Relaxed crystal structures

BaCu2Ga (R-3m), relaxed in PBE:
{"group": "R-3m", "cell": {"a": 4.327, "c": 17.064}, "sites": [["Ba", "3a", 0, 0, 0], ["Cu", "6c", 0, 0, 0.1863], ["Ga", "3b", 0, 0, 0.5]]}

SrTaN2 (R-3m), relaxed in PBE:
{"group": "R-3m", "cell": {"a": 3.235, "c": 17.651}, "sites": [["Ta", "3a", 0, 0, 0], ["N", "6c", 0, 0, 0.2682], ["Sr", "3b", 0, 0, 0.5]]}

BaTaN2 (R-3m), relaxed in PBE:
{"group": "R-3m", "cell": {"a": 3.266, "c": 18.918}, "sites": [["Ta", "3a", 0, 0, 0], ["N", "6c", 0, 0, 0.2752], ["Ba", "3b", 0, 0, 0.5]]}

BaLaS2 (R-3m), relaxed in PBE:
{"group": "R-3m", "cell": {"a": 4.293, "c": 21.558}, "sites": [["La", "3a", 0, 0, 0], ["S", "6c", 0, 0, 0.2582], ["Ba", "3b", 0, 0, 0.5]]}

KTiO2 (R-3m), relaxed in PBE:
{"group": "R-3m", "cell": {"a": 3.116, "c": 18.294}, "sites": [["Ti", "3a", 0, 0, 0], ["O", "6c", 0, 0, 0.2745], ["K", "3b", 0, 0, 0.5]]}

KTiO2 (R-3m), no spin, relaxed in PBE:
{"group": "R-3m", "cell": {"a": 3.071, "c": 18.489}, "sites": [["Ti", "3a", 0, 0, 0], ["O", "6c", 0, 0, 0.2731], ["K", "3b", 0, 0, 0.5]]}

CsPt2Ga (R-3m), relaxed in PBE:
{"group": "R-3m", "cell": {"a": 4.523, "c": 19.564}, "sites": [["Cs", "3a", 0, 0, 0], ["Pt", "6c", 0, 0, 0.1782], ["Ga", "3b", 0, 0, 0.5]]}

CsPt2Sn (R-3m), relaxed in PBE:
{"group": "R-3m", "cell": {"a": 4.673, "c": 19.788}, "sites": [["Cs", "3a", 0, 0, 0], ["Pt", "6c", 0, 0, 0.1817], ["Sn", "3b", 0, 0, 0.5]]}

CsPt2Si (R-3m), relaxed in PBE:
{"group": "R-3m", "cell": {"a": 4.246, "c": 20.32}, "sites": [["Cs", "3a", 0, 0, 0], ["Pt", "6c", 0, 0, 0.1925], ["Si", "3b", 0, 0, 0.5]]}

CsPt2Ge (R-3m), relaxed in PBE:
{"group": "R-3m", "cell": {"a": 4.419, "c": 19.853}, "sites": [["Cs", "3a", 0, 0, 0], ["Pt", "6c", 0, 0, 0.1875], ["Ge", "3b", 0, 0, 0.5]]}
